Relaxed point defects in In2Mn3Te3O18 (R32)

Each is one defect in a periodic cell, named by the atoms that it adds and removes. Nearby atoms may have rearranged, and its site needn't be the most stable one. Unless it was free, the lattice is the bulk crystal's, which may come from another functional.

One O vacancy (In8Mn12O71Te12, net moment 12 μB), relaxed in r2SCAN:
103
Lattice="0 -10.0533 -4.6262 -8.7064 -5.0267 4.6262 -8.7064 5.0267 -4.6262" pbc="T T T"
Mn -10.08 -7.528 -6.936
Te -7.281 -7.531 -6.945
Te -11.583 -4.991 -6.933
Mn -5.834 -4.956 -6.926
O -10.299 -0.857 -5.965
O -14.616 -8.423 -5.909
O -11.491 -8.437 -5.906
O -5.912 -8.432 -5.913
O -2.788 -8.44 -5.913
O -8.732 -8.16 -5.882
O -10.239 -5.942 -5.89
O -7.132 -5.894 -5.89
O -13.048 -5.732 -5.906
O -5.972 -3.472 -5.867
O -11.406 -3.411 -5.885
O -8.736 -3.208 -5.894
O -7.151 -0.89 -5.91
O -8.682 1.825 -5.896
O -4.34 -5.692 -5.843
In -4.355 -7.567 -4.654
In -8.725 0.012 -4.671
In -13.056 -7.534 -4.646
In -8.696 -5.011 -4.605
O -4.374 -9.341 -3.359
O -15.753 -9.133 -3.364
O -10.336 -9.072 -3.378
O -7.038 -9.125 -3.385
O -1.604 -9.082 -3.372
O -8.7 -6.825 -3.359
O -11.49 -6.659 -3.361
O -2.784 -6.702 -3.397
O -14.596 -6.609 -3.352
O -13.09 -4.392 -3.379
O -10.261 -4.122 -3.351
O -7.115 -4.106 -3.355
O -8.729 -1.782 -3.37
O -11.391 -1.586 -3.382
O -5.957 -1.525 -3.393
O -10.237 0.936 -3.36
O -7.131 0.886 -3.368
O -8.735 3.157 -3.373
O -13.089 -9.33 -3.343
O -5.871 -6.597 -3.34
Te -2.965 -5 -2.378
Mn -10.084 -12.555 -2.314
Te -11.591 -10.017 -2.302
Mn -5.831 -9.987 -2.319
Te -15.946 -7.554 -2.311
Mn -10.19 -7.592 -2.319
Te -7.242 -7.559 -2.313
Mn -1.488 -7.585 -2.333
Mn -14.437 -5.013 -2.313
Te -11.636 -5.018 -2.319
Mn -5.758 -5.025 -2.258
Te -15.93 -2.468 -2.314
Te -7.229 -2.466 -2.33
Mn -10.179 -2.445 -2.321
Mn -14.53 -0.043 -2.315
Te -11.58 -0.016 -2.316
Mn -5.827 -0.043 -2.33
O -8.734 -13.186 -1.261
O -10.237 -10.967 -1.272
O -7.13 -10.919 -1.28
O -5.972 -8.511 -1.254
O -8.743 -8.276 -1.295
O -10.274 -5.918 -1.286
O -13.089 -5.64 -1.254
O -14.587 -3.424 -1.27
O -11.48 -3.374 -1.278
O -5.829 -3.391 -1.316
O -2.762 -3.352 -1.279
O -8.678 -3.216 -1.292
O -10.314 -0.968 -1.255
O -7.046 -0.897 -1.269
O -1.602 -0.948 -1.257
O -13.075 -0.702 -1.27
O -4.377 -0.702 -1.279
O -11.408 -8.441 -1.247
O -7.218 -5.973 -1.234
O -4.371 -5.633 -1.233
O -15.738 -0.898 -1.249
In -8.683 -10.043 0.014
In -8.72 -5.022 -0.015
In -13.051 -2.501 0.015
In -4.327 -2.491 0.025
O -11.397 -6.623 1.249
O -8.738 -1.879 1.245
O -8.693 -11.85 1.267
O -10.197 -9.102 1.266
O -7.132 -9.131 1.28
O -8.716 -6.799 1.281
O -5.945 -6.553 1.256
O -13.043 -4.305 1.271
O -4.333 -4.301 1.277
O -10.245 -4.088 1.259
O -7.121 -4.143 1.259
O -14.604 -1.603 1.296
O -11.513 -1.597 1.295
O -5.91 -1.608 1.271
O -2.781 -1.597 1.284
Mn -10.172 -7.474 2.318
Te -11.581 -5.048 2.307
Te -7.279 -2.505 2.302
